Relaxed structures from a DFT study of these cases:
- HfCl4 adsorbed on a full inhibitor layer of 1,3-dimethylimidazol-2-ylidene (bound by IMe → C5H7N2* + ½ H2; 3.4 per nm²) on bare W(110)
- the reaction HfCl4 → HfCl3* + Cl* at a full inhibitor layer of 1,3-dimethylimidazol-2-ylidene (bound by IMe → C5H7N2* + ½ H2; 3.4 per nm²) on bare W(110)
- HfCl4 adsorbed on a full inhibitor layer of 1,3-dimethylimidazol-2-ylidene (bound by IMe → C5H7N2* + ½ H2; 3.4 per nm²), less one molecule per cell, on bare W(110)
- the reaction HfCl4 → HfCl3* + Cl* at a full inhibitor layer of 1,3-dimethylimidazol-2-ylidene (bound by IMe → C5H7N2* + ½ H2; 3.4 per nm²), less one molecule per cell, on bare W(110)

They can include metastable forms and reference structures, such as a clean host or a free molecule. Learned potentials proposed many of the starting structures, and made any amorphous part.

A slab (C25Cl4H35HfN10W84), relaxed in r2SCAN+rVV10 with the first 42 atoms held:
159
Lattice="12.9382 0 0 -5.9863 11.47 0 0 0 27.5" pbc="T T F"
W 3.862 0.273 6
W 11.586 0.819 6
W 6.373 1.365 6
W 1.159 1.912 6
W 8.883 2.458 6
W 3.669 3.004 6
W -1.545 3.55 6
W 6.179 4.096 6
W 0.965 4.643 6
W 8.69 5.189 6
W 3.476 5.735 6
W -1.738 6.281 6
W 5.986 6.827 6
W 0.772 7.374 6
W 8.497 7.92 6
W 3.283 8.466 6
W -1.931 9.012 6
W 5.793 9.558 6
W 0.579 10.104 6
W -4.635 10.651 6
W 3.09 11.197 6
W 0 0 8.235
W 7.724 0.546 8.235
W 2.51 1.092 8.235
W 10.235 1.639 8.235
W 5.021 2.185 8.235
W -0.193 2.731 8.235
W 7.531 3.277 8.235
W 2.317 3.823 8.235
W 10.042 4.37 8.235
W 4.828 4.916 8.235
W -0.386 5.462 8.235
W 7.338 6.008 8.235
W 2.124 6.554 8.235
W -3.09 7.101 8.235
W 4.635 7.647 8.235
W -0.579 8.193 8.235
W 7.145 8.739 8.235
W 1.931 9.285 8.235
W -3.283 9.832 8.235
W 4.441 10.378 8.235
W -0.772 10.924 8.235
W 1.163 1.915 10.441
W 3.463 5.744 10.436
W -1.734 6.279 10.444
W 5.797 9.574 10.425
W 3.867 0.263 10.484
W 11.605 0.832 10.475
W 6.362 1.365 10.475
W 8.883 2.449 10.471
W 3.672 3.008 10.476
W -1.551 3.555 10.488
W 6.184 4.099 10.482
W 0.962 4.617 10.477
W 8.683 5.185 10.474
W 5.988 6.838 10.477
W 0.761 7.356 10.48
W 8.504 7.925 10.477
W 3.289 8.479 10.463
W -1.932 9.004 10.484
W 0.589 10.105 10.471
W -4.627 10.657 10.484
W 3.089 11.208 10.494
W 0.01 0.03 12.612
W 2.33 3.854 12.607
W 10.019 4.329 12.581
W 2.138 6.543 12.6
W -3.098 7.093 12.646
W 4.665 7.658 12.598
W -0.574 8.143 12.61
W 1.975 9.224 12.639
W 4.446 10.368 12.635
W 7.711 0.52 12.675
W 2.534 1.147 12.695
W 10.222 1.637 12.737
W 5.055 2.186 12.665
W 7.484 3.277 12.69
W 4.835 4.977 12.681
W 7.401 6.008 12.698
W 7.171 8.78 12.679
W -0.761 10.898 12.665
W -0.204 2.726 12.767
W -0.385 5.445 12.772
W -3.232 9.846 12.751
C 3.128 10.156 14.481
C 9.246 1.16 14.556
H 5.277 2.239 14.645
C 6.254 2.846 14.612
C 8.785 6.606 14.622
C 5.463 5.165 14.718
H 7.864 5.939 14.713
C 7.857 8.893 14.714
H 2.322 9.383 14.686
C -2.152 10.427 14.66
H -1.007 10.43 14.692
H 0.739 0.166 14.779
C 2.983 1.264 14.814
H 5.355 7.94 14.803
H 1.881 3.722 14.888
C -0.501 5.22 14.935
N 2.524 11.435 14.859
C -0.307 2.738 14.997
H -1.575 7.733 14.971
H 10.19 3.55 15.14
H 9.51 6.045 15.22
H 3.888 9.875 15.23
H 11.773 2.139 15.325
H 6.845 2.21 15.266
H 3.713 7.341 15.292
N 8.483 7.83 15.338
H 0.158 8.012 15.286
H -2.359 9.554 15.287
H 6.064 11.052 15.313
N 3.449 0.137 15.431
H 0.567 2.251 15.431
N 5.982 4.06 15.356
H 3.521 4.161 15.427
N -0.421 4.046 15.63
C 4.768 7.39 15.579
C 7.123 11.101 15.576
N 9.004 1.954 15.708
C 2.632 3.589 15.683
N 5.315 6.076 15.745
C -0.762 7.58 15.7
N 7.689 9.796 15.746
N 2.936 2.186 15.833
C 9.472 3.305 15.925
H 8.637 4.005 15.87
N -0.615 6.169 15.927
C 7.87 0.059 16.166
H 0.861 11.148 16.224
H 0.294 0.203 16.493
H 4.872 7.949 16.509
C 8.168 1.368 16.568
H 2.186 3.973 16.601
H -1.003 8.076 16.64
C 6.124 4.272 16.706
C 8.679 8.067 16.674
C 3.73 0.356 16.758
H 9.954 3.372 16.902
C 5.72 5.548 16.948
C -4.749 9.311 16.93
C 3.403 1.647 17.017
C -0.463 4.258 16.99
C -0.58 5.594 17.18
H -3.805 7.339 17.326
H 6.461 3.51 17.385
Cl 1.998 8.275 17.392
H -1.861 11.058 17.402
H 7.855 1.875 17.467
H -0.41 3.444 17.693
H -4.787 9.883 17.841
Cl 4.736 11.259 17.812
H 3.453 2.223 17.925
H 5.677 6.113 17.863
H -0.619 6.185 18.08
Hf 2.605 10.348 18.279
Cl 6.715 0.037 19.131
Cl 3.308 9.528 20.379

A slab (C25Cl4H35HfN10W84), relaxed in r2SCAN+rVV10 with the first 42 atoms held:
159
Lattice="12.9382 0 0 -5.9863 11.47 0 0 0 27.5" pbc="T T F"
W 3.862 0.273 6
W 11.586 0.819 6
W 6.373 1.365 6
W 1.159 1.912 6
W 8.883 2.458 6
W 3.669 3.004 6
W -1.545 3.55 6
W 6.179 4.096 6
W 0.965 4.643 6
W 8.69 5.189 6
W 3.476 5.735 6
W -1.738 6.281 6
W 5.986 6.827 6
W 0.772 7.374 6
W 8.497 7.92 6
W 3.283 8.466 6
W -1.931 9.012 6
W 5.793 9.558 6
W 0.579 10.104 6
W -4.635 10.651 6
W 3.09 11.197 6
W 0 0 8.235
W 7.724 0.546 8.235
W 2.51 1.092 8.235
W 10.235 1.639 8.235
W 5.021 2.185 8.235
W -0.193 2.731 8.235
W 7.531 3.277 8.235
W 2.317 3.823 8.235
W 10.042 4.37 8.235
W 4.828 4.916 8.235
W -0.386 5.462 8.235
W 7.338 6.008 8.235
W 2.124 6.554 8.235
W -3.09 7.101 8.235
W 4.635 7.647 8.235
W -0.579 8.193 8.235
W 7.145 8.739 8.235
W 1.931 9.285 8.235
W -3.283 9.832 8.235
W 4.441 10.378 8.235
W -0.772 10.924 8.235
W 1.16 1.915 10.437
W 3.466 5.742 10.438
W -1.734 6.282 10.441
W 5.798 9.575 10.427
W 3.866 0.266 10.484
W 11.601 0.832 10.478
W 6.355 1.363 10.482
W 8.878 2.447 10.472
W 3.671 3.008 10.481
W -1.552 3.554 10.489
W 6.178 4.094 10.482
W 0.962 4.618 10.476
W 8.683 5.189 10.468
W 5.989 6.839 10.477
W 0.763 7.356 10.477
W 8.506 7.929 10.476
W 3.29 8.477 10.463
W -1.931 9.005 10.482
W 0.59 10.104 10.468
W -4.628 10.657 10.485
W 3.092 11.207 10.491
W 0.009 0.03 12.613
W 7.508 3.298 12.638
W 2.327 3.856 12.608
W 10.019 4.335 12.579
W 2.14 6.542 12.6
W -3.094 7.094 12.646
W 4.669 7.652 12.597
W -0.57 8.14 12.605
W 1.978 9.222 12.637
W 4.445 10.368 12.64
W 7.719 0.521 12.661
W 2.542 1.149 12.685
W 5.054 2.203 12.733
W 4.838 4.981 12.697
W 7.408 6.015 12.685
W 7.175 8.778 12.683
W -3.226 9.85 12.75
W -0.754 10.904 12.657
W 10.212 1.632 12.757
W -0.206 2.726 12.759
W -0.391 5.447 12.77
C 3.125 10.137 14.488
C 9.215 1.144 14.571
C 6.092 2.794 14.637
H 7.223 2.9 14.616
C 8.777 6.596 14.614
C -2.108 10.448 14.645
H 7.832 5.948 14.694
C 7.88 8.893 14.714
H 2.324 9.357 14.688
H -0.964 10.41 14.677
H 0.775 0.172 14.794
C 3.051 1.299 14.785
C 5.291 5.093 14.792
H 1.805 3.665 14.862
C -0.532 5.212 14.93
H 5.38 7.856 14.879
N 2.51 11.41 14.861
C -0.371 2.725 14.988
H -1.529 7.758 14.96
H 10.042 3.58 15.167
H 9.479 6.012 15.217
H 3.886 9.862 15.238
H 5.984 1.897 15.259
H 11.702 2.131 15.304
H 3.692 7.399 15.33
N 8.5 7.823 15.333
H 0.206 7.983 15.311
H -2.342 9.585 15.278
H 6.102 11.054 15.325
N 3.524 0.174 15.405
H 0.494 2.232 15.436
N 5.684 3.949 15.426
H 3.368 4.239 15.489
N -0.485 4.034 15.621
C 4.74 7.361 15.642
C -5.777 11.103 15.59
N 8.895 1.947 15.709
C 2.53 3.581 15.686
C -0.733 7.577 15.704
N 2.95 2.206 15.813
N 5.169 6.002 15.814
N 7.726 9.795 15.75
N -0.633 6.16 15.925
C 9.416 3.265 16.004
C 7.797 0.034 16.128
H 8.595 3.976 16.121
H 0.821 11.048 16.174
H 0.33 0.197 16.513
C 8.034 1.347 16.532
H 2.013 3.894 16.594
H 4.866 7.903 16.579
H -0.979 8.074 16.642
C 3.736 0.376 16.746
C 8.709 8.056 16.667
C 5.816 4.137 16.782
H 10.01 3.229 16.919
C -4.706 9.305 16.928
C 3.37 1.657 17.008
C -0.536 4.242 16.981
C 5.483 5.431 17.031
C -0.625 5.581 17.176
H -3.777 7.323 17.315
H 7.65 1.861 17.398
H -1.866 11.077 17.396
H 6.079 3.343 17.459
Cl 2.012 8.304 17.474
H -0.503 3.425 17.683
H -4.732 9.875 17.841
Cl 4.675 11.364 17.756
H 3.368 2.221 17.925
H 5.419 5.983 17.952
H -0.66 6.169 18.077
Hf 2.576 10.415 18.297
Cl 6.635 0.042 19.118
Cl 3.329 9.704 20.415

A slab (C25H35N10W84), relaxed in r2SCAN+rVV10 with the first 42 atoms held:
154
Lattice="12.9382 0 0 -5.9863 11.47 0 0 0 25" pbc="T T F"
W 3.862 0.273 6
W 11.586 0.819 6
W 6.373 1.365 6
W 1.159 1.912 6
W 8.883 2.458 6
W 3.669 3.004 6
W -1.545 3.55 6
W 6.179 4.096 6
W 0.965 4.643 6
W 8.69 5.189 6
W 3.476 5.735 6
W -1.738 6.281 6
W 5.986 6.827 6
W 0.772 7.374 6
W 8.497 7.92 6
W 3.283 8.466 6
W -1.931 9.012 6
W 5.793 9.558 6
W 0.579 10.104 6
W -4.635 10.651 6
W 3.09 11.197 6
W 0 0 8.235
W 7.724 0.546 8.235
W 2.51 1.092 8.235
W 10.235 1.639 8.235
W 5.021 2.185 8.235
W -0.193 2.731 8.235
W 7.531 3.277 8.235
W 2.317 3.823 8.235
W 10.042 4.37 8.235
W 4.828 4.916 8.235
W -0.386 5.462 8.235
W 7.338 6.008 8.235
W 2.124 6.554 8.235
W -3.09 7.101 8.235
W 4.635 7.647 8.235
W -0.579 8.193 8.235
W 7.145 8.739 8.235
W 1.931 9.285 8.235
W -3.283 9.832 8.235
W 4.441 10.378 8.235
W -0.772 10.924 8.235
W 1.16 1.914 10.443
W 8.887 2.464 10.444
W 3.463 5.746 10.438
W -1.732 6.278 10.446
W 5.799 9.57 10.421
W 3.864 0.261 10.483
W 11.601 0.83 10.477
W 6.364 1.359 10.477
W 3.671 3.007 10.479
W -1.55 3.553 10.493
W 6.179 4.103 10.48
W 0.961 4.616 10.483
W 8.683 5.189 10.473
W 5.987 6.836 10.483
W 0.766 7.359 10.486
W 8.503 7.925 10.481
W 3.289 8.477 10.467
W -1.933 9.003 10.486
W 0.585 10.092 10.461
W -4.63 10.655 10.486
W 3.089 11.204 10.476
W 0 0.023 12.609
W 7.693 0.532 12.573
W 2.332 3.85 12.607
W 10.013 4.316 12.578
W 2.147 6.548 12.608
W 4.663 7.647 12.594
W -0.565 8.142 12.607
W 4.437 10.371 12.636
W 2.528 1.14 12.704
W 10.176 1.627 12.742
W 5.062 2.179 12.67
W 7.488 3.276 12.662
W 4.844 4.964 12.716
W 7.397 6.003 12.697
W -3.09 7.087 12.658
W 7.167 8.777 12.701
W 1.976 9.259 12.673
W -0.765 10.889 12.668
W -0.215 2.714 12.77
W -0.377 5.445 12.784
W -3.232 9.842 12.751
C 6.343 2.723 14.617
C 8.785 6.59 14.621
C 3.327 10.073 14.573
C 9.452 1.11 14.73
H 5.394 2.074 14.653
H 7.86 5.92 14.699
H 2.351 9.484 14.696
C -2.166 10.394 14.665
H -1.022 10.414 14.704
C 2.953 1.225 14.827
C 5.463 5.02 14.775
C 7.795 8.848 14.765
H 0.569 0.135 14.929
H 1.881 3.699 14.907
H -1.254 7.813 14.947
C -0.315 2.728 14.997
C -0.458 5.221 14.955
H 5.283 7.796 14.973
H 10.243 3.66 15.128
H 6.993 2.097 15.229
H 9.507 6.023 15.217
H 3.997 9.5 15.222
H 11.759 2.141 15.324
H -2.37 9.509 15.278
N 3.094 11.35 15.252
N 3.414 0.092 15.442
H 0.555 2.232 15.429
N 6.039 3.918 15.378
H 3.674 7.136 15.426
N 8.468 7.796 15.357
H 5.941 10.932 15.443
H 8.534 3.887 15.513
H 3.521 4.104 15.455
H 0.432 7.966 15.508
N -0.413 4.036 15.639
C 2.621 3.549 15.707
C 4.725 7.203 15.729
C 6.997 11.015 15.71
N 9.283 1.953 15.824
C 9.45 3.387 15.828
N 5.314 5.899 15.835
C -0.558 7.585 15.777
N 7.619 9.725 15.822
N 2.9 2.141 15.853
N -0.544 6.16 15.966
H 2.175 3.934 16.626
C 2.713 11.441 16.571
H 0.158 0.082 16.653
C 6.226 4.106 16.724
H 4.814 7.714 16.69
C 8.695 8.015 16.692
H -0.921 8.067 16.687
C 3.683 0.304 16.772
H 9.729 3.71 16.833
C 8.826 1.269 16.931
C 3.355 1.593 17.038
C -0.463 4.228 17
C 5.785 5.358 17.012
C -4.767 9.236 16.983
H 2.395 10.577 17.129
C -0.539 5.564 17.21
H -3.743 7.291 17.313
H 6.646 3.341 17.354
H -1.916 10.996 17.408
H -0.448 3.401 17.689
H 8.64 1.764 17.869
H 3.402 2.168 17.946
H 5.771 5.908 17.937
H -4.78 9.799 17.9
H -0.583 6.141 18.119

A slab (C25Cl4H35HfN10W84), relaxed in r2SCAN+rVV10 with the first 42 atoms held:
159
Lattice="12.9382 0 0 -5.9863 11.47 0 0 0 27.5" pbc="T T F"
W 3.862 0.273 6
W 11.586 0.819 6
W 6.373 1.365 6
W 1.159 1.912 6
W 8.883 2.458 6
W 3.669 3.004 6
W -1.545 3.55 6
W 6.179 4.096 6
W 0.965 4.643 6
W 8.69 5.189 6
W 3.476 5.735 6
W -1.738 6.281 6
W 5.986 6.827 6
W 0.772 7.374 6
W 8.497 7.92 6
W 3.283 8.466 6
W -1.931 9.012 6
W 5.793 9.558 6
W 0.579 10.104 6
W -4.635 10.651 6
W 3.09 11.197 6
W 0 0 8.235
W 7.724 0.546 8.235
W 2.51 1.092 8.235
W 10.235 1.639 8.235
W 5.021 2.185 8.235
W -0.193 2.731 8.235
W 7.531 3.277 8.235
W 2.317 3.823 8.235
W 10.042 4.37 8.235
W 4.828 4.916 8.235
W -0.386 5.462 8.235
W 7.338 6.008 8.235
W 2.124 6.554 8.235
W -3.09 7.101 8.235
W 4.635 7.647 8.235
W -0.579 8.193 8.235
W 7.145 8.739 8.235
W 1.931 9.285 8.235
W -3.283 9.832 8.235
W 4.441 10.378 8.235
W -0.772 10.924 8.235
W 1.16 1.919 10.423
W 8.682 5.198 10.432
W 3.475 5.745 10.437
W 5.802 9.55 10.43
W 3.872 0.27 10.486
W 11.579 0.816 10.47
W 6.361 1.347 10.471
W 8.877 2.455 10.479
W 3.662 3.009 10.474
W -1.542 3.545 10.457
W 6.179 4.09 10.478
W 0.957 4.647 10.469
W -1.734 6.276 10.464
W 5.984 6.823 10.485
W 0.776 7.392 10.493
W 8.496 7.91 10.481
W 3.283 8.464 10.47
W -1.919 9.023 10.481
W 0.595 10.124 10.496
W -4.639 10.648 10.473
W 3.08 11.201 10.48
W -0.214 2.726 12.63
W 7.565 3.304 12.587
W 2.293 3.826 12.579
W 10.055 4.378 12.632
W 2.116 6.581 12.644
W -3.043 7.142 12.596
W 4.623 7.609 12.578
W -0.516 8.231 12.636
W 4.472 10.37 12.597
W 6.954 11.435 12.58
W 2.47 1.168 12.678
W 10.279 1.633 12.698
W 5.022 2.172 12.731
W 4.806 4.905 12.726
W -0.391 5.438 12.689
W -3.269 9.842 12.697
W 7.749 0.571 12.799
W 7.337 5.999 12.762
W 7.161 8.729 12.764
W 2.019 9.308 12.793
W -0.766 10.923 12.758
H 4.507 10.159 14.453
C 11.693 2.306 14.607
C -2.137 4.601 14.621
H -3.55 6.839 14.597
C 3.351 9.898 14.607
C -2.469 10.405 14.627
H 10.78 1.629 14.689
H -1.273 10.656 14.66
C 8.485 0.758 14.825
C 2.479 1.123 14.827
Cl 0.754 6.21 14.781
C 5.25 2.288 14.886
H 8.213 3.496 14.862
C 4.652 4.668 14.872
H 4.957 7.323 14.886
H -1.862 7.483 14.905
C 7.18 8.542 14.943
H -5.47 11.219 14.911
C 7.415 6.061 14.98
H 6.295 2.081 15.097
H -0.545 1.756 15.238
H 2.514 3.875 15.15
H 0.82 3.417 15.268
N -1.562 3.544 15.297
H 6.594 5.453 15.346
C -2.692 6.895 15.302
H 3.217 7.184 15.331
H 3.523 9.078 15.296
H -2.417 9.52 15.258
H 4.735 1.476 15.39
H 8.304 5.584 15.389
N -3.032 11.462 15.424
N 2.948 11.031 15.473
N 4.892 3.516 15.553
N -2.265 5.565 15.597
C 4.236 6.983 15.65
N 7.294 7.363 15.623
Hf 0.873 9.956 15.557
H 5.825 11.124 15.611
N 8.7 1.705 15.819
C 1.785 3.325 15.755
C 6.874 10.885 15.775
N 2.187 1.944 15.876
C 8.244 3.065 15.876
N 4.426 5.582 15.867
N 7.074 9.474 15.951
H -3.076 7.389 16.19
H 7.268 3.145 16.354
H 8.966 3.649 16.447
C -1.347 3.853 16.615
H 4.445 7.52 16.572
H 1.755 3.784 16.741
C 3.615 11.343 16.675
H -5.699 11.41 16.659
C 2.977 0.102 16.797
C -1.767 5.136 16.8
Cl -0.843 8.726 16.8
C 9.393 1.175 16.892
C 4.823 3.699 16.916
C 7.269 7.551 16.985
Cl 6.3 0.264 17.1
C 2.484 1.332 17.083
C 4.525 5.008 17.115
C 7.132 8.882 17.196
H -0.898 3.155 17.301
Cl 2.162 8.701 17.263
H 4.05 10.575 17.288
H -2.62 10.789 17.424
H 4.981 2.882 17.6
H 9.646 1.79 17.74
H -1.715 5.785 17.659
H 7.347 6.726 17.673
H 2.347 1.837 18.024
H 4.364 5.58 18.014
H 7.081 9.459 18.103

A slab (C20Cl4H28HfN8W84), relaxed in r2SCAN+rVV10 with the first 42 atoms held:
145
Lattice="12.9382 0 0 -5.9863 11.47 0 0 0 27.5" pbc="T T F"
W 3.862 0.273 6
W 11.586 0.819 6
W 6.373 1.365 6
W 1.159 1.912 6
W 8.883 2.458 6
W 3.669 3.004 6
W -1.545 3.55 6
W 6.179 4.096 6
W 0.965 4.643 6
W 8.69 5.189 6
W 3.476 5.735 6
W -1.738 6.281 6
W 5.986 6.827 6
W 0.772 7.374 6
W 8.497 7.92 6
W 3.283 8.466 6
W -1.931 9.012 6
W 5.793 9.558 6
W 0.579 10.104 6
W -4.635 10.651 6
W 3.09 11.197 6
W 0 0 8.235
W 7.724 0.546 8.235
W 2.51 1.092 8.235
W 10.235 1.639 8.235
W 5.021 2.185 8.235
W -0.193 2.731 8.235
W 7.531 3.277 8.235
W 2.317 3.823 8.235
W 10.042 4.37 8.235
W 4.828 4.916 8.235
W -0.386 5.462 8.235
W 7.338 6.008 8.235
W 2.124 6.554 8.235
W -3.09 7.101 8.235
W 4.635 7.647 8.235
W -0.579 8.193 8.235
W 7.145 8.739 8.235
W 1.931 9.285 8.235
W -3.283 9.832 8.235
W 4.441 10.378 8.235
W -0.772 10.924 8.235
W 1.172 1.918 10.429
W 3.467 5.745 10.449
W -1.733 6.283 10.447
W 5.781 9.567 10.438
W 3.87 0.267 10.489
W 11.596 0.831 10.466
W 6.369 1.362 10.486
W 8.891 2.454 10.454
W 3.675 3.009 10.489
W -1.544 3.558 10.48
W 6.18 4.097 10.485
W 0.973 4.631 10.466
W 8.68 5.185 10.481
W 5.982 6.834 10.49
W 0.762 7.358 10.478
W 8.493 7.926 10.485
W 3.279 8.467 10.471
W -1.938 9.009 10.483
W 0.588 10.095 10.467
W -4.632 10.653 10.486
W 3.087 11.204 10.475
W 7.747 0.51 12.604
W -0.209 2.715 12.639
W 2.305 3.851 12.628
W 10.008 4.345 12.568
W 2.112 6.538 12.603
W 4.641 7.679 12.632
W -0.587 8.132 12.593
W 4.465 10.38 12.596
W -5.962 11.463 12.595
W 2.517 1.148 12.706
W 10.26 1.618 12.678
W 5.088 2.173 12.69
W 7.522 3.242 12.692
W 4.833 4.957 12.72
W 7.38 6 12.685
W -3.11 7.103 12.657
W 7.159 8.783 12.728
W 1.934 9.271 12.655
W -0.758 10.9 12.677
W -0.405 5.438 12.759
W -3.221 9.835 12.758
C 11.609 2.411 14.579
C 6.367 2.727 14.646
C 8.741 6.542 14.61
H 10.621 1.854 14.715
H 5.446 2.05 14.713
H 7.811 5.88 14.677
C -2.131 10.387 14.671
H -0.989 10.452 14.711
C 2.854 1.161 14.837
C -1.062 4.904 14.764
C 5.418 4.997 14.79
C 7.781 8.806 14.794
H 5.296 7.793 14.914
H 0.512 0.084 15.017
H 2.88 3.961 15.034
H -1.392 7.668 15.142
H -0.662 1.815 15.21
H 7.086 2.145 15.23
H 9.434 5.941 15.205
H 1.196 3.425 15.318
N -1.5 3.694 15.272
H -2.298 9.491 15.28
N 3.387 0.061 15.447
N 6.057 3.933 15.387
H 3.677 7.155 15.373
N 8.438 7.738 15.369
H 5.897 10.838 15.514
H 0.274 7.246 15.556
C 2.211 3.402 15.719
C 4.725 7.214 15.677
Cl 1.936 9.549 15.681
N 5.293 5.903 15.824
C 6.951 10.942 15.784
N 2.686 2.05 15.869
N -1.134 5.737 15.867
C -0.766 7.129 15.871
N 7.597 9.661 15.864
C -1.814 3.786 16.611
H 4.834 7.758 16.618
H 2.239 3.906 16.685
C 6.334 4.18 16.708
C 8.648 7.925 16.711
H -5.888 11.449 16.746
C 3.586 0.266 16.791
H -0.922 7.535 16.872
C -1.583 5.066 16.985
C 5.864 5.425 16.983
C 8.126 9.141 17.023
C 3.14 1.519 17.062
H 10.776 2.935 17.17
H 6.828 3.457 17.334
H 9.125 7.18 17.324
H -1.962 10.987 17.428
H -1.678 5.554 17.94
H 5.88 6.003 17.891
Hf 2.133 8.877 17.87
H 3.104 2.076 17.983
H -4.843 9.679 17.955
Cl 2.141 6.56 18.056
Cl 4.11 9.779 18.7
Cl 0.301 9.706 19.035

A slab (C20Cl4H28HfN8W84), relaxed in r2SCAN+rVV10 with the first 42 atoms held:
145
Lattice="12.9382 0 0 -5.9863 11.47 0 0 0 27.5" pbc="T T F"
W 3.862 0.273 6
W 11.586 0.819 6
W 6.373 1.365 6
W 1.159 1.912 6
W 8.883 2.458 6
W 3.669 3.004 6
W -1.545 3.55 6
W 6.179 4.096 6
W 0.965 4.643 6
W 8.69 5.189 6
W 3.476 5.735 6
W -1.738 6.281 6
W 5.986 6.827 6
W 0.772 7.374 6
W 8.497 7.92 6
W 3.283 8.466 6
W -1.931 9.012 6
W 5.793 9.558 6
W 0.579 10.104 6
W -4.635 10.651 6
W 3.09 11.197 6
W 0 0 8.235
W 7.724 0.546 8.235
W 2.51 1.092 8.235
W 10.235 1.639 8.235
W 5.021 2.185 8.235
W -0.193 2.731 8.235
W 7.531 3.277 8.235
W 2.317 3.823 8.235
W 10.042 4.37 8.235
W 4.828 4.916 8.235
W -0.386 5.462 8.235
W 7.338 6.008 8.235
W 2.124 6.554 8.235
W -3.09 7.101 8.235
W 4.635 7.647 8.235
W -0.579 8.193 8.235
W 7.145 8.739 8.235
W 1.931 9.285 8.235
W -3.283 9.832 8.235
W 4.441 10.378 8.235
W -0.772 10.924 8.235
W 1.17 1.918 10.427
W 3.47 5.744 10.45
W -1.734 6.285 10.444
W 5.782 9.569 10.44
W 3.869 0.268 10.487
W 11.594 0.833 10.469
W 6.366 1.36 10.489
W 8.885 2.453 10.461
W 3.673 3.008 10.487
W -1.544 3.559 10.479
W 6.178 4.092 10.488
W 0.973 4.631 10.466
W 8.678 5.186 10.48
W 5.984 6.834 10.49
W 0.763 7.357 10.474
W 8.494 7.927 10.486
W 3.281 8.467 10.469
W -1.938 9.008 10.482
W 0.59 10.096 10.465
W -4.633 10.653 10.489
W 3.089 11.203 10.473
W 7.754 0.51 12.601
W -0.205 2.718 12.641
W 2.306 3.85 12.62
W 10.01 4.352 12.565
W 2.113 6.543 12.6
W 4.641 7.679 12.629
W -0.584 8.126 12.59
W 1.939 9.272 12.645
W 4.467 10.38 12.601
W -5.959 11.465 12.597
W 2.531 1.152 12.706
W 10.266 1.617 12.684
W 5.087 2.185 12.736
W 7.535 3.25 12.676
W 4.831 4.97 12.724
W 7.385 6.007 12.687
W -3.105 7.101 12.662
W 7.16 8.78 12.735
W -0.747 10.903 12.665
W -0.406 5.442 12.761
W -3.218 9.837 12.756
C 11.622 2.42 14.586
C 8.739 6.543 14.613
H 10.617 1.889 14.716
C 6.163 2.695 14.658
H 7.304 2.759 14.703
H 7.789 5.897 14.679
C -2.085 10.391 14.653
H -0.943 10.409 14.694
C 2.936 1.183 14.826
C -1.024 4.913 14.775
C 7.803 8.816 14.793
C 5.173 4.935 14.851
H 0.581 0.107 15.017
H 2.832 3.968 15
H 5.11 7.74 15.101
H -0.67 1.803 15.216
H 6.01 1.776 15.237
H 9.42 5.929 15.208
H -1.22 7.7 15.179
N -1.454 3.702 15.289
H 3.452 7.113 15.328
H -2.286 9.498 15.257
N 3.472 0.079 15.43
H 1.196 3.384 15.419
N 8.457 7.745 15.368
N 5.686 3.821 15.452
H 5.954 10.865 15.48
H 0.418 7.186 15.598
C 2.238 3.398 15.74
Cl 1.927 9.577 15.719
C 4.457 7.135 15.76
C 7.004 10.965 15.774
N 2.766 2.063 15.868
N -1.068 5.743 15.879
N 4.982 5.803 15.893
C -0.629 7.117 15.9
N 7.637 9.679 15.86
C -1.732 3.792 16.636
H 2.328 3.913 16.697
H 4.436 7.612 16.74
C 8.68 7.939 16.708
H -5.859 11.466 16.74
C 3.663 0.272 16.777
C 5.837 3.995 16.806
H -0.765 7.517 16.906
C -1.491 5.07 17.006
C -4.765 9.162 17.016
C 3.212 1.522 17.058
Cl 8.513 1.468 17.14
C 5.387 5.244 17.09
H 10.864 2.944 17.202
H 9.156 7.192 17.321
H 6.24 3.226 17.442
H -1.896 10.984 17.412
Hf 2.49 10.683 17.647
H -4.79 9.703 17.946
H 3.174 2.071 17.983
H -1.572 5.556 17.964
H 5.317 5.78 18.021
Cl 4.57 9.973 18.408
Cl 0.873 10.275 19.262
